Relaxed structures from a DFT study of interstitial H near the interface of Al2O3 on 4H-SiC(0001)

They can include metastable forms and reference structures, such as a clean host or a free molecule. Learned potentials proposed many of the starting structures, and made any amorphous part.

A periodic cell (Al50C75H5O81Si75, charge -1), relaxed in HSE06:
286
Lattice="11.0974 0 0 -0.4268 11.0892 0 0.2194 0.2714 24.2736" pbc="T T T"
C 8.163 0.792 0.127
C 10.316 3.08 0.23
C 7.303 3.744 0.212
C 4.271 4.435 0.18
C 6.47 6.653 0.226
C 0.421 8.204 0.212
C 5.569 9.623 0.187
C 0.043 0.089 0.29
C 5.163 1.519 0.324
C 3.42 7.522 0.284
C 8.663 8.908 0.264
C 2.575 10.478 0.265
C 2.203 2.334 0.371
C 1.281 5.232 0.366
C 9.449 5.979 0.431
Si 6.471 0.263 0.808
Si 8.596 2.52 0.793
Si 5.598 3.272 0.85
Si 4.726 6.193 0.772
Si 6.879 8.401 0.795
Si 0.45 1.84 0.887
Si 7.72 5.449 0.903
Si 1.692 7.017 0.866
Si 3.906 9.215 0.91
Si 0.863 9.899 0.881
Si 8.989 10.68 0.86
Si 3.478 1.072 0.984
Si 2.626 4.055 1.001
Si 9.902 7.701 0.997
Si 10.697 4.742 1.054
C 6.463 0.309 2.727
C 8.596 2.534 2.724
C 4.729 6.239 2.709
C 6.899 8.451 2.716
C 3.467 1.07 2.829
C 0.488 1.816 2.781
C 5.598 3.284 2.753
C 2.613 4.038 2.848
C 7.727 5.484 2.789
C 1.746 6.981 2.775
C 9.877 7.719 2.849
C 3.883 9.221 2.784
C 0.91 9.937 2.776
C 9.019 10.68 2.757
C 10.715 4.755 2.886
Si 1.752 0.571 3.421
Si 9.866 1.317 3.394
Si 6.889 2.044 3.364
Si 3.908 2.804 3.435
Si 8.993 4.25 3.431
Si 6.013 5.014 3.389
Si 3.041 5.775 3.417
Si 8.155 7.22 3.408
Si 5.179 7.966 3.361
Si 2.183 8.707 3.416
Si 10.297 9.456 3.421
Si 7.313 10.177 3.378
Si 4.34 10.927 3.418
Si 0.907 3.525 3.462
Si 0.059 6.494 3.465
C 1.762 0.58 5.308
C 9.874 1.327 5.291
C 6.886 2.06 5.268
C 3.903 2.805 5.315
C 0.914 3.535 5.335
C 9.01 4.274 5.313
C 6.02 5.029 5.284
C 3.044 5.772 5.308
C 0.063 6.5 5.339
C 8.161 7.24 5.296
C 5.177 7.981 5.27
C 2.192 8.715 5.31
C 10.304 9.466 5.307
C 7.315 10.191 5.275
C 4.33 10.936 5.302
Si 6.467 0.337 5.909
Si 3.473 1.076 5.93
Si 0.484 1.809 5.94
Si 8.586 2.551 5.921
Si 5.616 3.302 5.913
Si 2.623 4.043 5.937
Si 10.724 4.771 5.946
Si 7.732 5.518 5.918
Si 4.751 6.266 5.925
Si 9.871 7.739 5.931
Si 6.882 8.474 5.916
Si 3.902 9.212 5.933
Si 0.914 9.947 5.941
Si 9.019 10.693 5.921
Si 1.77 6.996 5.956
C 6.465 0.347 7.787
C 3.476 1.088 7.809
C 0.494 1.814 7.82
C 8.589 2.562 7.802
C 5.624 3.318 7.793
C 2.626 4.05 7.815
C 10.731 4.779 7.823
C 7.747 5.536 7.791
C 4.753 6.279 7.81
C 1.774 6.999 7.841
C 9.876 7.75 7.806
C 6.882 8.486 7.797
C 3.901 9.23 7.829
C 0.922 9.947 7.824
C 9.022 10.703 7.804
Si 8.158 0.838 8.436
Si 5.193 1.588 8.413
Si 2.206 2.326 8.445
Si 10.3 3.046 8.434
Si 7.332 3.825 8.435
Si 4.338 4.55 8.429
Si 9.451 6.029 8.443
Si 6.468 6.76 8.442
Si 8.587 8.977 8.438
Si 1.343 5.272 8.466
Si 3.479 7.512 8.481
Si 0.483 8.225 8.466
Si 5.615 9.722 8.459
Si 2.617 10.464 8.479
Si 10.739 11.172 8.451
C 8.149 0.844 10.326
C 5.203 1.616 10.273
C 2.214 2.346 10.342
C 10.296 3.036 10.307
C 7.352 3.856 10.329
C 4.343 4.556 10.311
C 9.468 6.045 10.311
C 6.474 6.765 10.313
C 8.584 8.989 10.311
C 10.747 11.161 10.338
C 1.343 5.264 10.369
C 3.475 7.533 10.388
C 0.486 8.214 10.357
C 5.62 9.741 10.351
C 2.61 10.496 10.39
Si 0.499 1.814 10.902
Si 8.58 2.566 10.89
Si 5.655 3.34 10.876
Si 2.649 4.065 10.943
Si 10.701 4.772 10.945
Si 4.779 6.285 10.942
Si 9.013 10.705 10.911
Si 6.44 0.384 10.981
Si 3.516 1.155 10.958
Si 7.784 5.597 11.012
Si 1.765 6.984 10.979
Si 9.853 7.765 10.96
Si 6.878 8.481 10.983
Si 3.922 9.284 11
Si 0.913 9.916 11.016
H 0.544 1.775 12.375
H 4.775 6.237 12.428
O 8.47 2.519 12.543
O 5.701 3.325 12.525
O 10.573 4.674 12.526
O 9.073 10.75 12.542
O 6.272 0.537 12.62
O 3.709 1.342 12.607
O 2.83 4.076 12.616
O 7.941 5.77 12.63
O 1.794 6.9 12.632
O 9.698 7.902 12.609
O 6.884 8.329 12.575
O 3.933 9.512 12.605
O 0.836 9.647 12.659
Al 4.208 3.005 13.51
Al 8.042 7.419 13.543
Al 4.349 10.997 13.528
Al 6.983 2.376 13.739
Al 9.413 4.029 13.673
Al 10.096 9.354 13.734
Al 9.595 0.959 13.815
Al 1.785 8.316 13.831
Al 2.532 5.32 13.987
O 10.351 2.54 14.127
O 10.45 10.989 14.477
O 8.009 1.002 14.639
O 7.817 3.771 14.579
O 8.589 8.902 14.617
O 5.409 2.218 14.653
O 3.945 4.389 14.731
O 2.523 9.779 14.69
H 3.859 0.66 14.753
O 2.754 6.946 14.781
O 0.266 8.503 14.834
Al 1.082 10.943 14.906
O 1.889 1.551 14.98
O 1.26 4.448 15.003
Al 0.664 2.722 15.127
O 9.809 5.166 15.064
O 5.211 10.361 15.137
O 7.641 6.772 15.239
Al 8.009 5.104 15.724
Al 6.7 11.135 15.791
Al 4.692 1.255 16.036
Al 0.148 5.409 16.025
Al 3.795 9.531 16.031
Al 8.118 8.337 16.23
Al 4.463 4.29 16.409
Al 2.84 7.069 16.536
O 0.559 10.522 16.643
O 10.872 2.296 16.671
O 0.973 6.777 16.743
Al 0.345 8.502 16.677
O 6.233 4.315 16.78
O 4.529 7.914 16.781
O 6.342 1.282 16.882
O 7.383 9.973 16.927
O 4.028 2.661 17.047
O 2.303 8.751 16.968
O 3.494 10.994 17.069
O 9.659 8.351 17.193
O 8.911 5.038 17.332
O 3.27 5.439 17.284
Al 0.218 0.828 17.532
Al 6.795 2.842 17.665
O 0.344 4.584 17.655
O 7.268 7.399 17.714
Al 9.999 3.502 17.784
Al 1.935 10.357 17.858
O 8.484 2.566 18.095
Al 5.604 7.724 18.177
O 1.819 1.022 18.34
Al 1.872 5.101 18.403
Al 8.648 6.465 18.355
Al 3.266 2.027 18.495
O 9.651 11.167 18.568
O 0.536 8.991 18.662
Al 7.086 10.259 18.692
O 5.512 9.416 18.883
Al 9.866 9.036 19.008
O 2.372 3.472 19.177
O 10.573 2.595 19.292
Al 9.124 1.409 19.404
O 6.142 3.406 19.356
O 2.645 9.964 19.408
O 4.568 1.153 19.483
O 5.346 6.408 19.499
O 9.798 7.211 19.457
O 7.34 0.756 19.567
O 8.161 9.27 19.643
Al 4.275 10.437 19.634
O 1.684 6.364 19.684
O 8.12 5.488 19.763
Al 1.755 8.364 19.843
Al 6.468 5.064 19.916
Al 0.998 2.795 20.098
Al 5.891 2.008 20.449
O 3.348 8.064 20.619
Al 9.408 6.255 20.934
O 1.498 1.331 21.043
Al 4.427 6.843 21.029
O 10.191 9.659 20.989
O 9.586 1.099 21.212
O 0.697 4.132 21.206
Al 1.506 5.771 21.421
Al 8.494 9.158 21.434
O 4.497 10.283 21.412
O 1.353 9.037 21.539
Al 10.708 11.322 21.503
O 4.415 2.525 21.62
O 3.425 5.44 21.61
O 11.01 6.799 21.746
O 8.275 7.367 21.742
O 7.187 2.309 21.796
O 6.438 5.112 21.772
O 5.713 7.833 21.843
O 9.243 4.661 22.018
Al 3.014 9.309 22.018
O 7.24 10.32 21.997
Al 2.968 1.427 22.119
Al 8.23 0.909 22.384
Al 7.648 3.929 22.513
Al -0.028 8.491 22.529
Al 5.712 9.554 22.491
Al 3.945 4.04 22.621
Al 6.866 6.75 22.569
Al 10.843 4.199 22.736
O 2.757 10.953 23.038
O 9.346 9.132 23.145
O 0.379 0.362 23.153
O 2.608 2.8 23.19
O 1.231 5.25 23.23
O 3.559 8.094 23.154
H 5.357 1.786 23.504
H 9.723 6.296 23.617

A periodic cell (Al50C75H5O81Si75, net moment 1 μB), relaxed in HSE06:
286
Lattice="11.0974 0 0 -0.4268 11.0892 0 0.2194 0.2714 24.2736" pbc="T T T"
C 8.157 0.799 0.129
C 0.05 0.031 0.25
C 10.305 3.079 0.216
C 7.297 3.753 0.21
C 4.272 4.438 0.179
C 6.484 6.671 0.225
C 0.431 8.189 0.197
C 8.708 8.909 0.248
C 5.572 9.634 0.189
C 5.158 1.524 0.322
C 3.427 7.526 0.281
C 2.576 10.479 0.259
C 2.196 2.321 0.356
C 1.283 5.225 0.36
C 9.451 5.98 0.428
Si 6.458 0.272 0.82
Si 8.584 2.536 0.8
Si 4.731 6.198 0.774
Si 6.857 8.418 0.82
Si 0.434 1.863 0.881
Si 5.595 3.277 0.853
Si 7.722 5.456 0.907
Si 1.704 7.005 0.863
Si 3.907 9.215 0.913
Si 0.884 9.864 0.892
Si 8.945 10.72 0.904
Si 3.475 1.07 0.986
Si 2.626 4.052 0.998
Si 9.929 7.689 1.008
Si 10.7 4.744 1.054
C 6.46 0.313 2.731
C 8.592 2.537 2.724
C 4.73 6.241 2.706
C 6.902 8.456 2.721
C 3.465 1.069 2.826
C 0.479 1.802 2.763
C 5.596 3.286 2.752
C 2.61 4.034 2.842
C 7.727 5.487 2.788
C 1.748 6.978 2.77
C 3.883 9.224 2.783
C 0.909 9.931 2.774
C 9.014 10.68 2.764
C 10.714 4.752 2.881
C 9.881 7.717 2.851
Si 1.754 0.566 3.422
Si 9.859 1.326 3.405
Si 6.884 2.048 3.372
Si 3.907 2.803 3.438
Si 8.991 4.253 3.436
Si 6.012 5.015 3.393
Si 3.042 5.772 3.418
Si 8.157 7.218 3.415
Si 5.175 7.965 3.369
Si 2.185 8.701 3.422
Si 10.3 9.451 3.429
Si 7.3 10.181 3.395
Si 4.335 10.928 3.425
Si 0.906 3.524 3.459
Si 0.064 6.49 3.47
C 1.76 0.579 5.304
C 9.873 1.327 5.291
C 6.885 2.061 5.269
C 3.902 2.804 5.314
C 0.912 3.53 5.329
C 9.009 4.274 5.313
C 6.02 5.029 5.284
C 3.044 5.769 5.305
C 0.064 6.498 5.339
C 8.161 7.241 5.297
C 5.177 7.98 5.271
C 2.191 8.713 5.309
C 10.303 9.465 5.307
C 7.314 10.192 5.28
C 4.329 10.936 5.303
Si 6.464 0.339 5.917
Si 3.472 1.076 5.934
Si 0.484 1.807 5.944
Si 8.584 2.552 5.927
Si 5.615 3.303 5.918
Si 2.622 4.041 5.939
Si 10.724 4.769 5.948
Si 7.731 5.518 5.923
Si 4.75 6.264 5.929
Si 9.871 7.737 5.936
Si 6.881 8.473 5.923
Si 3.901 9.212 5.939
Si 0.914 9.945 5.945
Si 9.018 10.693 5.928
Si 1.771 6.994 5.96
C 6.464 0.347 7.789
C 3.475 1.087 7.809
C 0.493 1.813 7.819
C 8.589 2.561 7.803
C 5.623 3.318 7.793
C 2.625 4.049 7.814
C 10.731 4.777 7.822
C 7.747 5.535 7.792
C 4.753 6.278 7.81
C 1.774 6.998 7.841
C 9.877 7.749 7.806
C 6.881 8.485 7.799
C 3.9 9.229 7.83
C 0.922 9.947 7.823
C 9.022 10.702 7.806
Si 8.158 0.837 8.44
Si 5.192 1.588 8.416
Si 2.206 2.325 8.448
Si 10.3 3.045 8.436
Si 7.331 3.825 8.439
Si 4.337 4.549 8.431
Si 9.451 6.028 8.445
Si 6.467 6.759 8.446
Si 8.588 8.976 8.442
Si 1.343 5.271 8.469
Si 3.479 7.51 8.484
Si 0.484 8.224 8.469
Si 5.614 9.721 8.464
Si 2.617 10.463 8.482
Si 10.74 11.172 8.454
C 8.149 0.843 10.328
C 5.203 1.615 10.274
C 2.214 2.345 10.342
C 10.296 3.036 10.307
C 7.353 3.855 10.33
C 4.343 4.555 10.311
C 9.468 6.044 10.312
C 6.474 6.764 10.314
C 8.584 8.988 10.312
C 10.748 11.161 10.338
C 1.344 5.262 10.368
C 3.475 7.532 10.389
C 0.487 8.213 10.357
C 5.62 9.74 10.353
C 2.611 10.496 10.39
Si 0.499 1.814 10.904
Si 8.581 2.565 10.891
Si 5.655 3.339 10.877
Si 2.649 4.063 10.944
Si 10.701 4.771 10.947
Si 4.779 6.284 10.945
Si 9.014 10.704 10.913
Si 6.44 0.383 10.984
Si 3.516 1.154 10.96
Si 7.785 5.596 11.014
Si 1.765 6.982 10.981
Si 9.854 7.764 10.961
Si 6.878 8.48 10.985
Si 3.922 9.283 11.003
Si 0.914 9.916 11.017
H 0.544 1.774 12.377
H 4.775 6.234 12.43
O 8.473 2.519 12.544
O 5.702 3.323 12.525
O 10.575 4.675 12.528
O 9.078 10.75 12.544
O 6.271 0.536 12.622
O 3.708 1.34 12.61
O 2.83 4.075 12.614
O 7.943 5.77 12.632
O 1.798 6.896 12.633
O 9.699 7.902 12.609
O 6.884 8.329 12.576
O 3.927 9.511 12.608
O 0.84 9.647 12.659
Al 4.208 3.007 13.51
Al 8.044 7.421 13.54
Al 4.346 10.998 13.527
Al 6.983 2.377 13.737
Al 9.414 4.029 13.673
Al 10.099 9.357 13.73
Al 9.598 0.961 13.815
Al 1.791 8.319 13.827
Al 2.533 5.327 13.979
O 10.353 2.542 14.131
O 10.454 10.991 14.479
O 8.011 1.006 14.637
O 7.818 3.771 14.579
O 8.591 8.907 14.613
O 5.41 2.22 14.656
O 3.946 4.394 14.726
O 2.523 9.782 14.696
H 3.856 0.662 14.756
O 2.756 6.952 14.781
O 0.27 8.502 14.83
Al 1.085 10.949 14.904
O 1.893 1.556 14.99
O 1.263 4.452 15.001
Al 0.667 2.727 15.126
O 9.809 5.167 15.069
O 5.207 10.368 15.141
O 7.645 6.776 15.24
Al 8.009 5.106 15.718
Al 6.701 11.137 15.784
Al 4.695 1.255 16.033
Al 0.153 5.413 16.019
Al 3.794 9.536 16.032
Al 8.12 8.339 16.22
Al 4.463 4.293 16.402
Al 2.843 7.07 16.533
O 0.566 10.526 16.646
O 10.876 2.298 16.676
O 0.976 6.778 16.746
Al 0.353 8.504 16.663
O 6.233 4.322 16.778
O 4.53 7.92 16.78
O 6.344 1.28 16.887
O 7.384 9.977 16.924
O 4.032 2.663 17.045
O 2.304 8.752 16.977
O 3.494 10.999 17.082
O 9.665 8.364 17.181
O 8.9 5.028 17.335
O 3.273 5.44 17.283
Al 0.223 0.828 17.528
Al 6.8 2.847 17.648
O 0.341 4.587 17.654
O 7.272 7.404 17.716
Al 9.999 3.502 17.778
Al 1.935 10.357 17.863
O 8.485 2.558 18.09
Al 5.607 7.727 18.169
Al 8.639 6.454 18.349
O 1.813 1.025 18.366
Al 1.872 5.102 18.393
Al 3.268 2.028 18.487
O 9.666 11.17 18.584
O 0.533 8.996 18.669
Al 7.078 10.269 18.679
O 5.513 9.418 18.889
Al 9.859 9.024 18.969
O 2.374 3.47 19.181
O 10.566 2.603 19.303
Al 9.126 1.414 19.398
O 6.151 3.406 19.351
O 9.79 7.212 19.446
O 2.644 9.965 19.416
O 4.563 1.157 19.495
O 5.348 6.409 19.493
O 7.338 0.76 19.579
O 8.164 9.284 19.626
Al 4.274 10.442 19.628
O 1.689 6.365 19.68
O 8.116 5.493 19.771
Al 1.76 8.358 19.83
Al 6.465 5.062 19.908
Al 0.999 2.788 20.094
Al 5.913 2.002 20.432
O 3.348 8.063 20.623
Al 9.408 6.259 20.922
Al 4.434 6.843 21.016
O 10.183 9.631 21.023
O 1.48 1.328 21.091
O 9.592 1.088 21.214
O 0.702 4.128 21.205
Al 1.517 5.764 21.408
Al 8.472 9.162 21.399
O 4.489 10.294 21.418
O 1.355 9.045 21.53
Al 10.707 11.301 21.461
O 4.434 2.535 21.621
O 3.43 5.444 21.61
O 11.013 6.792 21.738
O 7.197 2.312 21.798
O 6.436 5.12 21.773
O 8.291 7.384 21.75
O 5.72 7.838 21.835
O 9.24 4.672 22.019
Al 3.014 9.31 22.005
O 7.238 10.318 22.001
Al 3.01 1.434 22.1
Al 8.23 0.909 22.376
Al 7.646 3.935 22.508
Al -0.02 8.48 22.5
Al 5.704 9.552 22.49
Al 3.957 4.048 22.616
Al 6.872 6.756 22.562
Al 10.841 4.215 22.723
O 2.723 10.96 23.04
O 2.616 2.793 23.186
O 1.232 5.249 23.226
O 3.577 8.118 23.157
O 9.319 9.129 23.176
O -0.17 11.3 23.167
H 5.359 1.79 23.503
H 9.725 6.303 23.614
